Relaxed structures from a DFT study of Cu on Si's site at the Si core of the basal 90° Shockley partial in SiC (P63mc)

They can include metastable forms and reference structures, such as a clean host or a free molecule. Learned potentials proposed many of the starting structures, and made any amorphous part.

The defect in the dipole's cell (C448CuSi447, charge -1), relaxed in r2SCAN:
896
Lattice="19.5527 -20.1928 -1.5565 17.7566 20.1928 1.5522 0 0 12.3107" pbc="T T T"
Si 8.975 -2.385 -0.186
C 8.89 -5.501 -0.064
C 17.568 -17.966 -0.017
Si 19.36 -17.343 -0.011
C 19.448 -15.45 -0.012
Si 15.93 -14.797 -0.011
Si 21.237 -14.824 -0.012
C 15.966 -12.906 -0.011
C 21.28 -12.922 -0.014
Si 14.201 -12.276 -0.013
Si 19.507 -12.289 -0.013
Si 24.85 -12.31 -0.02
C 14.203 -10.401 -0.014
C 19.519 -10.396 -0.012
C 24.864 -10.4 -0.014
Si 12.428 -9.789 -0.016
Si 17.741 -9.766 -0.013
Si 23.083 -9.755 -0.012
Si 28.432 -9.763 -0.015
C 12.412 -7.914 -0.02
C 17.721 -7.873 -0.012
C 23.076 -7.846 -0.01
C 28.442 -7.837 -0.008
Si 8.883 -7.35 -0.037
Si 14.172 -7.282 -0.013
Si 19.491 -7.24 -0.01
Si 24.859 -7.197 -0.009
Si 30.235 -7.213 -0.012
C 14.132 -5.404 -0.01
C 19.439 -5.35 -0.009
C 24.833 -5.29 -0.004
C 30.264 -5.302 -0.012
Si 10.645 -4.886 -0.02
Si 5.407 -4.81 -0.022
Si 15.877 -4.748 -0.007
Si 21.207 -4.704 -0.01
Si 32.08 -4.696 -0.007
Si 26.625 -4.619 0.031
C 10.654 -3.054 -0.01
C 5.489 -2.924 -0.019
C 15.777 -2.856 0
C 21.093 -2.81 -0.014
C 32.166 -2.792 -0.009
Si 13.992 -2.254 0.002
Si 3.788 -2.237 0.011
Si 19.275 -2.197 -0.008
Si 24.675 -2.111 0.006
Si 30.374 -2.133 -0.017
C 13.788 -0.366 0.026
C 19.065 -0.312 -0.007
C 36 -0.305 -0.007
C 26.582 -2.699 0.086
C 4.052 -0.345 0.071
Si 5.929 0.244 0.122
Si 11.994 0.229 0.07
Si 27.2 0.553 0.439
Si 9.407 0.205 1.201
C 8.071 -3.025 1.362
Si 25.094 0.544 1.425
C 8.967 2.095 1.412
C 20.225 -17.98 1.532
Si 22.033 -17.362 1.536
C 22.115 -15.466 1.528
C 16.802 -15.432 1.526
Si 23.915 -14.851 1.521
Si 18.578 -14.809 1.527
C 13.323 -12.88 1.527
C 18.62 -12.912 1.526
C 23.95 -12.94 1.521
Si 16.853 -12.282 1.526
Si 22.175 -12.295 1.525
C 11.548 -10.406 1.524
C 16.858 -10.397 1.525
C 22.189 -10.395 1.526
C 27.538 -10.412 1.523
Si 9.772 -9.802 1.521
Si 15.083 -9.776 1.525
Si 20.407 -9.761 1.527
Si 25.759 -9.755 1.525
C 9.765 -7.937 1.51
C 15.064 -7.892 1.524
C 20.392 -7.862 1.529
C 25.762 -7.835 1.53
Si 11.53 -7.323 1.524
Si 16.825 -7.256 1.528
Si 22.169 -7.223 1.529
Si 27.55 -7.19 1.536
C 6.255 -5.453 1.515
C 11.51 -5.461 1.528
C 16.775 -5.37 1.531
C 22.122 -5.329 1.53
C 27.559 -5.276 1.549
Si 8.029 -4.875 1.456
Si 13.244 -4.786 1.529
Si 18.531 -4.724 1.531
Si 23.899 -4.671 1.53
Si 29.384 -4.662 1.539
C 2.887 -2.869 1.541
C 13.17 -2.895 1.541
C 18.418 -2.832 1.532
C 23.786 -2.777 1.527
C 29.457 -2.768 1.544
Si 6.371 -2.357 1.526
Si 11.398 -2.31 1.526
Si 16.616 -2.216 1.54
Si 21.952 -2.172 1.527
Si 33.114 -2.178 1.533
C 1.341 -0.317 1.55
C 21.713 -0.29 1.515
C 33.351 -0.284 1.502
Si 19.91 0.329 1.531
Si 35.152 0.335 1.524
Si 29.925 0.389 1.547
C 14.385 2.177 1.549
C 19.73 2.221 1.537
Si 5.177 2.796 1.544
Si 10.753 2.756 1.515
Si 16.158 2.821 1.544
Si 21.476 2.865 1.534
Si 31.845 2.891 1.546
C 5.245 4.697 1.535
C 10.687 4.658 1.53
C 16.069 4.711 1.541
C 21.396 4.752 1.541
C 31.915 4.779 1.543
Si 7.053 5.307 1.508
Si 12.47 5.314 1.539
Si 17.84 5.354 1.54
Si 23.147 5.408 1.545
Si 28.419 5.46 1.545
C 7.075 7.228 1.527
C 12.443 7.224 1.541
C 17.797 7.251 1.541
C 23.116 7.289 1.544
C 28.423 7.327 1.54
Si 10.653 7.852 1.538
Si 16.013 7.869 1.542
Si 21.341 7.889 1.542
Si 26.647 7.921 1.545
C 10.657 9.768 1.543
C 16.006 9.764 1.544
C 21.327 9.769 1.541
C 26.643 9.784 1.536
Si 14.228 10.4 1.544
Si 19.557 10.397 1.543
Si 24.866 10.387 1.538
C 14.251 12.306 1.548
C 19.57 12.289 1.544
C 24.865 12.256 1.534
Si 16.038 12.929 1.547
Si 21.346 12.901 1.541
C 21.388 14.783 1.543
Si 17.889 15.45 1.55
Si 27.662 -2.094 1.61
C 11.157 -0.42 1.592
C 16.398 -0.331 1.556
Si 3.147 0.303 1.567
Si 14.577 0.285 1.582
C 3.348 2.194 1.55
C 30.077 2.286 1.559
C 24.904 2.398 1.553
Si 26.654 3.005 1.6
C 26.657 4.861 1.574
C 16.094 14.823 1.55
C 18.001 17.347 1.556
Si 16.25 17.993 1.553
C 6.743 -0.521 1.759
C 28.175 -0.246 1.782
C 8.277 -0.526 2.471
Si 8.808 -2.356 2.905
Si 8.882 -7.337 3.044
C 8.878 -5.476 3.019
Si 10.619 -4.83 3.049
Si 24.684 -2.114 3.043
C 24.388 -0.234 3.001
C 30.823 -0.249 3.03
Si 22.556 0.361 3.046
Si 7.939 2.719 2.971
C 7.952 4.641 3.026
C 17.572 -17.964 3.066
Si 19.36 -17.341 3.069
C 19.448 -15.448 3.067
Si 15.944 -14.782 3.066
Si 21.236 -14.823 3.066
C 15.974 -12.896 3.066
C 21.279 -12.921 3.064
Si 14.205 -12.276 3.067
Si 19.507 -12.288 3.066
Si 24.852 -12.312 3.058
C 14.206 -10.402 3.065
C 19.518 -10.396 3.066
C 24.865 -10.401 3.064
Si 12.43 -9.793 3.063
Si 17.74 -9.766 3.066
Si 23.083 -9.756 3.066
Si 28.432 -9.762 3.065
C 12.419 -7.923 3.058
C 17.72 -7.873 3.067
C 23.076 -7.846 3.068
C 28.442 -7.836 3.075
Si 14.174 -7.283 3.062
Si 19.49 -7.24 3.068
Si 24.859 -7.198 3.068
Si 30.234 -7.208 3.079
C 14.135 -5.405 3.063
C 19.438 -5.351 3.07
C 24.833 -5.29 3.069
C 30.263 -5.293 3.09
Si 5.408 -4.816 3.065
Si 15.877 -4.745 3.07
Si 21.205 -4.705 3.069
Si 32.086 -4.698 3.079
Si 26.624 -4.619 3.076
C 5.494 -2.938 3.073
C 10.576 -2.935 3.056
C 15.775 -2.852 3.077
C 21.087 -2.812 3.067
C 32.183 -2.804 3.084
C 26.571 -2.69 3.077
Si 3.782 -2.247 3.081
Si 13.984 -2.247 3.085
Si 19.273 -2.197 3.072
Si 30.41 -2.111 3.082
C 13.704 -0.365 3.139
C 3.968 -0.348 3.111
C 19.058 -0.313 3.068
C 36 -0.302 3.073
Si 5.762 0.241 3.147
Si 0.499 0.321 3.092
Si 17.258 0.311 3.083
Si 32.562 0.359 3.061
C 6.064 2.131 3.067
C 11.663 2.119 3.086
C 17.074 2.204 3.08
C 22.35 2.249 3.078
C 32.707 2.255 3.076
C 27.523 2.383 3.144
Si 13.456 2.781 3.089
Si 18.83 2.843 3.076
Si 24.066 2.938 3.097
Si 34.478 2.87 3.077
Si 29.271 3 3.093
C 13.378 4.68 3.08
C 18.741 4.731 3.078
C 24.024 4.811 3.096
C 29.295 4.855 3.08
Si 9.757 5.278 3.065
Si 15.159 5.334 3.081
Si 20.502 5.374 3.079
Si 31.064 5.436 3.081
Si 25.777 5.456 3.102
C 9.756 7.205 3.075
C 15.122 7.237 3.081
C 20.461 7.265 3.08
C 25.765 7.324 3.087
Si 7.976 7.862 3.07
Si 13.333 7.858 3.082
Si 18.683 7.878 3.08
Si 23.99 7.909 3.082
Si 29.306 7.921 3.08
C 13.332 9.764 3.084
C 18.671 9.766 3.081
C 23.981 9.777 3.078
Si 11.552 10.416 3.083
Si 16.897 10.399 3.082
Si 22.209 10.394 3.08
C 11.569 12.337 3.089
C 16.918 12.297 3.085
C 22.215 12.275 3.08
Si 13.365 12.948 3.087
Si 18.698 12.919 3.084
Si 23.989 12.871 3.073
C 13.412 14.847 3.09
C 18.752 14.809 3.087
Si 20.537 15.429 3.085
Si 15.22 15.466 3.09
C 15.327 17.364 3.092
Si 18.908 17.98 3.095
Si 11.824 0.22 3.187
Si 27.875 0.57 3.46
Si 8.338 0.214 4.293
C 8.057 -3.005 4.495
Si 29.975 0.541 4.495
C 8.794 2.081 4.502
C 20.222 -17.978 4.609
Si 22.029 -17.359 4.612
C 22.113 -15.465 4.604
C 16.801 -15.434 4.605
Si 18.577 -14.81 4.607
Si 23.914 -14.85 4.597
C 13.32 -12.886 4.605
C 18.62 -12.913 4.605
C 23.95 -12.939 4.597
Si 16.853 -12.281 4.606
Si 22.174 -12.295 4.602
C 11.549 -10.406 4.601
C 16.858 -10.397 4.606
C 22.189 -10.395 4.604
C 27.537 -10.413 4.6
Si 9.772 -9.805 4.597
Si 15.083 -9.774 4.604
Si 20.407 -9.761 4.605
Si 25.759 -9.754 4.603
C 9.766 -7.94 4.583
C 15.063 -7.889 4.603
C 20.393 -7.86 4.606
C 25.76 -7.832 4.608
Si 11.529 -7.321 4.588
Si 16.825 -7.255 4.606
Si 22.171 -7.221 4.607
Si 27.545 -7.178 4.613
C 6.256 -5.459 4.597
C 11.508 -5.456 4.581
C 16.775 -5.37 4.608
C 22.127 -5.325 4.608
C 27.536 -5.249 4.625
Si 8.02 -4.866 4.555
Si 13.25 -4.797 4.603
Si 18.531 -4.724 4.609
Si 23.907 -4.666 4.607
Si 29.337 -4.601 4.616
C 2.889 -2.864 4.622
C 13.184 -2.917 4.612
C 18.418 -2.831 4.612
C 23.811 -2.764 4.599
C 29.336 -2.627 4.614
Si 11.417 -2.363 4.625
Si 6.375 -2.298 4.609
Si 16.619 -2.216 4.616
Si 21.958 -2.169 4.603
Si 33.128 -2.175 4.614
C 1.352 -0.316 4.644
C 16.414 -0.33 4.623
C 21.699 -0.29 4.582
C 33.376 -0.284 4.606
Si 14.602 0.287 4.64
Si 19.902 0.329 4.602
Si 35.159 0.336 4.617
Si 25.106 0.394 4.59
C 3.361 2.189 4.635
C 14.401 2.18 4.622
C 19.72 2.221 4.615
C 24.949 2.295 4.623
C 30.141 2.397 4.618
Si 10.684 2.684 4.598
Si 5.197 2.782 4.628
Si 16.166 2.823 4.62
Si 21.463 2.866 4.615
Si 31.887 2.937 4.618
C 10.654 4.618 4.61
C 5.251 4.687 4.615
C 16.073 4.713 4.619
C 21.39 4.754 4.618
C 26.653 4.849 4.638
C 31.938 4.812 4.617
Si 7.06 5.293 4.588
Si 12.453 5.294 4.616
Si 17.843 5.355 4.618
Si 23.137 5.422 4.623
Si 28.418 5.453 4.628
C 7.077 7.22 4.604
C 12.435 7.213 4.618
C 17.799 7.251 4.619
C 23.11 7.298 4.62
C 28.422 7.324 4.62
Si 10.651 7.852 4.615
Si 16.014 7.869 4.619
Si 21.338 7.893 4.619
Si 26.647 7.923 4.621
C 10.657 9.768 4.62
C 16.007 9.764 4.621
C 21.325 9.771 4.619
C 26.643 9.784 4.613
Si 14.229 10.402 4.622
Si 19.555 10.398 4.62
Si 24.867 10.39 4.615
C 14.251 12.308 4.625
C 19.569 12.289 4.622
C 24.866 12.261 4.611
Si 16.039 12.93 4.625
Si 21.344 12.9 4.62
C 16.095 14.823 4.627
C 21.387 14.782 4.622
Si 17.89 15.451 4.627
C 18.003 17.349 4.633
Si 16.251 17.994 4.632
Si 27.368 -2.053 4.675
C 6.592 -0.402 4.688
Si 3.173 0.298 4.668
Si 26.661 2.986 4.666
C 11.027 -0.534 4.836
C 26.856 -0.226 4.759
C 9.484 -0.553 5.512
Si 8.975 -2.385 5.97
C 17.565 -17.967 6.146
Si 19.357 -17.344 6.149
C 19.447 -15.45 6.146
Si 15.928 -14.798 6.142
Si 21.236 -14.825 6.145
C 15.967 -12.906 6.142
C 21.279 -12.922 6.143
Si 14.201 -12.276 6.143
Si 19.507 -12.289 6.144
Si 24.85 -12.31 6.136
C 14.203 -10.4 6.142
C 19.519 -10.396 6.144
C 24.864 -10.4 6.141
Si 12.427 -9.789 6.14
Si 17.74 -9.766 6.144
Si 23.082 -9.755 6.143
Si 28.431 -9.761 6.14
C 12.412 -7.914 6.135
C 17.721 -7.873 6.145
C 23.075 -7.847 6.146
C 28.442 -7.835 6.148
Si 8.883 -7.351 6.119
Si 14.172 -7.282 6.142
Si 19.491 -7.239 6.146
Si 24.858 -7.197 6.147
Si 30.234 -7.208 6.14
C 8.89 -5.501 6.091
C 14.132 -5.404 6.146
C 19.44 -5.349 6.147
C 30.262 -5.296 6.137
Si 10.645 -4.886 6.135
Si 5.407 -4.81 6.134
Si 15.878 -4.747 6.148
Si 21.207 -4.703 6.147
Si 32.079 -4.69 6.146
C 10.654 -3.055 6.146
C 5.489 -2.924 6.137
C 21.094 -2.808 6.147
C 32.166 -2.788 6.14
Si 30.373 -2.096 6.14
C 24.247 -0.256 6.111
C 30.696 -0.212 6.077
Si 22.506 0.353 6.134
Si 32.502 0.37 6.121
C 11.69 2.12 6.141
C 22.344 2.249 6.147
Si 7.95 2.722 6.09
Si 24.064 2.941 6.149
C 7.955 4.644 6.125
Si 9.758 5.281 6.144
Si 7.976 7.862 6.147
C 24.828 -5.291 6.152
Si 26.618 -4.617 6.184
C 15.778 -2.856 6.155
C 26.556 -2.701 6.235
Si 13.993 -2.254 6.158
Si 3.787 -2.237 6.167
Si 19.275 -2.196 6.151
Si 24.653 -2.112 6.167
C 13.789 -0.366 6.182
C 4.051 -0.344 6.227
C 19.066 -0.311 6.156
C 35.999 -0.303 6.159
Si 11.994 0.229 6.226
Si 0.489 0.323 6.172
Si 17.251 0.311 6.167
C 6.095 2.14 6.184
C 17.072 2.204 6.162
C 32.7 2.258 6.154
C 27.503 2.378 6.201
Si 13.468 2.793 6.153
Si 18.831 2.84 6.159
Si 34.473 2.868 6.158
Si 29.257 2.954 6.167
C 13.383 4.687 6.155
C 18.742 4.729 6.159
C 24.022 4.813 6.151
C 29.288 4.83 6.163
Si 15.162 5.337 6.156
Si 20.503 5.373 6.159
Si 31.055 5.426 6.158
Si 25.776 5.46 6.17
C 9.757 7.208 6.152
C 15.124 7.238 6.158
C 20.462 7.264 6.159
C 25.763 7.328 6.158
Si 13.334 7.857 6.156
Si 18.683 7.878 6.159
Si 23.99 7.911 6.158
Si 29.307 7.922 6.158
C 13.333 9.762 6.159
C 18.671 9.766 6.16
C 23.98 9.778 6.155
Si 11.554 10.412 6.16
Si 16.897 10.399 6.161
Si 22.209 10.394 6.157
C 11.575 12.327 6.165
C 16.917 12.297 6.163
C 22.215 12.274 6.157
Si 13.368 12.947 6.166
Si 18.698 12.919 6.162
Si 23.99 12.868 6.152
C 13.418 14.844 6.17
C 18.752 14.81 6.165
Si 20.537 15.432 6.164
Si 15.223 15.465 6.168
C 15.336 17.362 6.171
Si 18.909 17.98 6.176
Si 5.929 0.244 6.278
Si 27.186 0.552 6.468
Si 9.407 0.205 7.356
C 8.071 -3.026 7.517
Si 8.029 -4.875 7.612
C 28.219 -0.318 7.629
Si 29.878 0.392 7.643
Si 25.12 0.554 7.563
C 8.967 2.095 7.568
C 20.223 -17.981 7.69
Si 22.032 -17.363 7.692
C 22.114 -15.467 7.685
C 16.793 -15.437 7.682
Si 23.914 -14.852 7.677
Si 18.572 -14.812 7.683
C 13.324 -12.884 7.681
C 18.617 -12.915 7.682
C 23.95 -12.94 7.677
Si 16.849 -12.286 7.682
Si 22.174 -12.296 7.681
C 11.548 -10.407 7.68
C 16.857 -10.4 7.682
C 22.189 -10.396 7.682
C 27.538 -10.412 7.678
Si 9.772 -9.806 7.677
Si 15.082 -9.777 7.681
Si 20.407 -9.761 7.683
Si 25.759 -9.754 7.681
C 9.765 -7.939 7.665
C 15.064 -7.892 7.68
C 20.392 -7.862 7.685
C 25.762 -7.835 7.685
Si 11.53 -7.324 7.68
Si 16.825 -7.256 7.684
Si 22.17 -7.223 7.685
Si 27.548 -7.186 7.691
C 6.256 -5.453 7.67
C 11.51 -5.462 7.683
C 16.775 -5.37 7.686
C 22.123 -5.329 7.687
C 27.557 -5.271 7.703
Si 13.244 -4.786 7.684
Si 18.531 -4.724 7.687
Si 23.9 -4.67 7.691
Si 29.387 -4.665 7.695
C 2.886 -2.869 7.697
C 13.17 -2.895 7.696
C 18.418 -2.832 7.69
C 23.789 -2.776 7.696
C 29.467 -2.787 7.697
Si 6.372 -2.357 7.681
Si 11.398 -2.31 7.681
Si 16.616 -2.216 7.696
Si 21.955 -2.171 7.691
Si 33.104 -2.177 7.686
Si 27.681 -2.07 7.726
C 11.157 -0.421 7.747
C 1.339 -0.317 7.709
C 16.398 -0.331 7.714
C 21.714 -0.288 7.695
C 33.329 -0.282 7.677
Si 3.147 0.303 7.724
Si 14.577 0.285 7.738
Si 19.912 0.33 7.699
Si 35.139 0.335 7.691
C 3.348 2.194 7.707
C 14.385 2.177 7.705
C 19.731 2.222 7.697
C 30.074 2.287 7.693
C 24.906 2.401 7.691
Si 5.177 2.796 7.7
Si 10.753 2.756 7.67
Si 16.158 2.821 7.701
Si 21.479 2.865 7.695
Si 31.834 2.89 7.69
Si 26.662 3.016 7.748
C 5.244 4.696 7.691
C 10.687 4.658 7.686
C 16.069 4.712 7.697
C 21.398 4.752 7.698
C 31.915 4.779 7.694
C 26.65 4.88 7.703
Si 7.053 5.307 7.664
Si 12.47 5.314 7.694
Si 17.841 5.354 7.697
Si 23.151 5.407 7.703
Si 28.417 5.458 7.702
C 7.075 7.228 7.682
C 12.443 7.224 7.696
C 17.798 7.251 7.697
C 23.117 7.289 7.699
C 28.425 7.328 7.695
Si 10.653 7.852 7.693
Si 16.013 7.869 7.698
Si 21.342 7.889 7.698
Si 26.648 7.918 7.699
C 10.657 9.769 7.697
C 16.006 9.764 7.699
C 21.327 9.769 7.696
C 26.643 9.782 7.691
Si 14.228 10.401 7.7
Si 19.557 10.397 7.698
Si 24.866 10.387 7.693
C 14.251 12.307 7.704
C 19.57 12.289 7.7
C 24.865 12.255 7.689
Si 16.038 12.929 7.703
Si 21.346 12.901 7.697
C 16.094 14.823 7.707
C 21.388 14.783 7.699
Si 17.888 15.45 7.706
C 18.001 17.347 7.712
Si 16.25 17.994 7.711
C 6.744 -0.521 7.914
C 8.277 -0.526 8.626
Si 8.808 -2.356 9.06
Si 7.939 2.719 9.127
C 17.558 -17.967 9.22
Si 19.353 -17.344 9.224
C 19.443 -15.451 9.222
Si 15.929 -14.797 9.221
Si 21.233 -14.824 9.221
C 15.967 -12.907 9.222
C 21.277 -12.922 9.22
Si 14.201 -12.28 9.221
Si 19.505 -12.289 9.221
Si 24.852 -12.312 9.213
C 14.205 -10.404 9.221
C 19.518 -10.397 9.222
C 24.865 -10.401 9.219
Si 12.43 -9.794 9.218
Si 17.739 -9.768 9.221
Si 23.084 -9.755 9.221
Si 28.431 -9.762 9.22
C 12.418 -7.924 9.214
C 17.72 -7.874 9.222
C 23.078 -7.845 9.223
C 28.442 -7.837 9.23
Si 8.883 -7.338 9.199
Si 14.174 -7.283 9.217
Si 19.491 -7.241 9.223
Si 24.862 -7.195 9.224
Si 30.235 -7.213 9.234
C 8.878 -5.477 9.174
C 14.135 -5.405 9.219
C 19.438 -5.351 9.226
C 24.839 -5.287 9.225
C 30.265 -5.307 9.245
Si 5.408 -4.816 9.22
Si 10.618 -4.83 9.204
Si 15.877 -4.746 9.225
Si 21.205 -4.705 9.226
Si 32.081 -4.698 9.232
Si 26.633 -4.604 9.234
C 5.494 -2.938 9.228
C 10.576 -2.935 9.211
C 15.773 -2.852 9.232
C 21.088 -2.814 9.227
C 32.172 -2.8 9.237
C 26.598 -2.671 9.236
Si 3.783 -2.247 9.236
Si 13.983 -2.247 9.24
Si 19.274 -2.198 9.229
Si 24.716 -2.11 9.204
Si 30.383 -2.131 9.233
C 19.058 -0.314 9.229
C 35.992 -0.303 9.235
C 24.469 -0.226 9.171
C 30.71 -0.249 9.199
Si 17.258 0.311 9.241
Si 22.597 0.364 9.213
Si 32.504 0.364 9.221
C 6.065 2.131 9.223
C 11.663 2.119 9.241
C 17.075 2.204 9.237
C 22.366 2.25 9.235
C 32.679 2.251 9.233
Si 13.456 2.781 9.244
Si 18.833 2.843 9.233
Si 24.087 2.934 9.25
Si 34.461 2.866 9.234
Si 29.211 2.968 9.216
C 7.952 4.641 9.181
C 13.377 4.68 9.235
C 18.743 4.731 9.235
C 29.299 4.845 9.234
Si 9.757 5.278 9.22
Si 15.159 5.334 9.237
Si 20.504 5.374 9.236
Si 31.054 5.429 9.232
C 9.756 7.206 9.23
C 15.122 7.237 9.237
C 20.462 7.265 9.236
C 25.768 7.32 9.243
Si 7.976 7.862 9.225
Si 13.333 7.859 9.237
Si 18.684 7.878 9.236
Si 23.994 7.907 9.238
Si 29.308 7.918 9.235
C 13.331 9.764 9.239
C 18.671 9.766 9.237
C 23.982 9.776 9.233
Si 11.552 10.416 9.237
Si 16.898 10.399 9.238
Si 22.21 10.393 9.235
C 11.569 12.337 9.241
C 16.917 12.297 9.241
C 22.215 12.274 9.235
Si 13.364 12.95 9.241
Si 18.698 12.919 9.24
Si 23.99 12.871 9.228
C 13.41 14.849 9.244
C 18.752 14.809 9.243
Si 20.536 15.429 9.24
Si 15.217 15.467 9.244
C 15.322 17.366 9.247
C 13.703 -0.366 9.294
C 3.97 -0.349 9.266
Si 5.763 0.241 9.302
Si 11.824 0.22 9.342
Si 0.495 0.32 9.251
C 27.489 2.462 9.251
C 24.032 4.809 9.252
Si 25.788 5.449 9.256
Si 18.907 17.98 9.251
Cu 27.781 0.474 9.446
Si 8.339 0.214 10.448
C 9.766 -7.941 10.738
Si 11.529 -7.321 10.743
C 11.508 -5.456 10.737
Si 8.02 -4.866 10.71
C 8.057 -3.005 10.651
C 21.718 -0.291 10.735
Si 25.249 0.423 10.747
Si 29.879 0.492 10.682
C 8.794 2.081 10.658
Si 7.06 5.293 10.743
C 20.222 -17.979 10.761
Si 22.029 -17.36 10.765
C 22.113 -15.465 10.758
C 16.793 -15.439 10.76
Si 18.573 -14.813 10.761
Si 23.914 -14.85 10.752
C 13.319 -12.891 10.761
C 18.617 -12.915 10.76
C 23.95 -12.94 10.752
Si 16.849 -12.286 10.76
Si 22.174 -12.295 10.757
C 11.549 -10.408 10.757
C 16.857 -10.4 10.76
C 22.189 -10.395 10.759
C 27.537 -10.414 10.755
Si 9.772 -9.806 10.751
Si 15.082 -9.775 10.759
Si 20.408 -9.761 10.76
Si 25.759 -9.754 10.758
C 15.063 -7.89 10.758
C 20.394 -7.86 10.761
C 25.761 -7.834 10.763
Si 16.825 -7.256 10.761
Si 22.173 -7.22 10.762
Si 27.545 -7.18 10.768
C 6.256 -5.459 10.752
C 16.774 -5.37 10.764
C 22.13 -5.324 10.763
C 27.539 -5.254 10.782
Si 13.25 -4.797 10.758
Si 18.53 -4.725 10.764
Si 23.912 -4.663 10.761
Si 29.344 -4.621 10.772
C 2.888 -2.864 10.777
C 13.184 -2.917 10.768
C 18.416 -2.833 10.767
C 23.823 -2.762 10.754
C 29.356 -2.672 10.776
Si 11.417 -2.364 10.781
Si 6.375 -2.298 10.764
Si 16.617 -2.217 10.771
Si 21.968 -2.171 10.757
Si 33.116 -2.179 10.766
Si 27.441 -2.04 10.832
C 6.593 -0.402 10.843
C 1.354 -0.317 10.797
C 16.411 -0.331 10.778
C 33.335 -0.285 10.761
Si 3.174 0.298 10.822
Si 14.601 0.286 10.795
Si 19.913 0.328 10.757
Si 35.14 0.334 10.771
C 3.362 2.188 10.79
C 14.401 2.18 10.778
C 19.729 2.221 10.77
C 24.971 2.301 10.784
C 30.062 2.334 10.771
Si 10.684 2.684 10.754
Si 5.197 2.782 10.783
Si 16.166 2.824 10.775
Si 21.475 2.865 10.769
Si 31.839 2.906 10.768
Si 26.692 2.971 10.789
C 10.654 4.618 10.765
C 5.252 4.686 10.771
C 16.073 4.713 10.774
C 21.396 4.753 10.773
C 31.914 4.786 10.773
C 26.658 4.851 10.809
Si 12.452 5.294 10.771
Si 17.843 5.356 10.773
Si 23.145 5.419 10.778
Si 28.42 5.444 10.778
C 7.077 7.22 10.76
C 12.435 7.213 10.773
C 17.799 7.252 10.774
C 23.113 7.296 10.777
C 28.425 7.319 10.776
Si 10.651 7.853 10.77
Si 16.014 7.869 10.775
Si 21.34 7.892 10.775
Si 26.65 7.916 10.779
C 10.657 9.769 10.775
C 16.006 9.764 10.776
C 21.326 9.77 10.774
C 26.643 9.78 10.769
Si 14.229 10.403 10.777
Si 19.556 10.397 10.776
Si 24.868 10.387 10.77
C 14.25 12.309 10.78
C 19.569 12.288 10.778
C 24.866 12.259 10.766
Si 16.038 12.93 10.78
Si 21.345 12.9 10.775
C 16.093 14.825 10.782
C 21.387 14.781 10.777
Si 17.888 15.452 10.782
C 18 17.35 10.789
Si 16.246 17.994 10.787
C 11.027 -0.534 10.991
C 27.08 -0.23 11.08
C 9.484 -0.553 11.668
C 24.303 -0.25 12.241
C 30.617 -0.236 12.249
Si 7.951 2.722 12.246
Si 0.49 0.322 12.322
Si 17.251 0.311 12.319
Si 22.538 0.354 12.272
Si 32.48 0.366 12.283
C 6.096 2.14 12.339
C 11.69 2.12 12.297
C 17.072 2.203 12.316
C 22.357 2.249 12.302
C 32.674 2.25 12.306
Si 13.468 2.793 12.308
Si 18.832 2.84 12.311
Si 24.079 2.939 12.302
Si 29.239 2.943 12.339
Si 34.461 2.864 12.311
C 7.955 4.644 12.281
C 13.382 4.686 12.31
C 18.742 4.729 12.312
C 24.028 4.811 12.311
C 29.287 4.819 12.322
Si 9.758 5.281 12.3
Si 15.162 5.337 12.311
Si 20.504 5.373 12.312
Si 31.051 5.42 12.315
Si 25.783 5.451 12.33
C 9.757 7.208 12.308
C 15.123 7.238 12.313
C 20.462 7.264 12.313
C 25.766 7.321 12.322
Si 7.976 7.862 12.302
Si 13.334 7.857 12.311
Si 18.683 7.878 12.314
Si 23.993 7.908 12.316
Si 29.306 7.92 12.311
C 13.333 9.761 12.314
C 18.671 9.766 12.315
C 23.981 9.776 12.311
Si 11.555 10.41 12.315
Si 16.897 10.399 12.316
Si 22.21 10.393 12.312
C 11.575 12.324 12.321
C 16.917 12.298 12.318
C 22.215 12.273 12.313
Si 13.367 12.946 12.321
Si 18.698 12.919 12.317
Si 23.99 12.868 12.307
C 13.416 14.845 12.324
C 18.751 14.81 12.32
Si 20.537 15.431 12.319
Si 15.221 15.466 12.323
C 15.329 17.364 12.326
Si 18.909 17.98 12.331
C 27.497 2.372 12.395
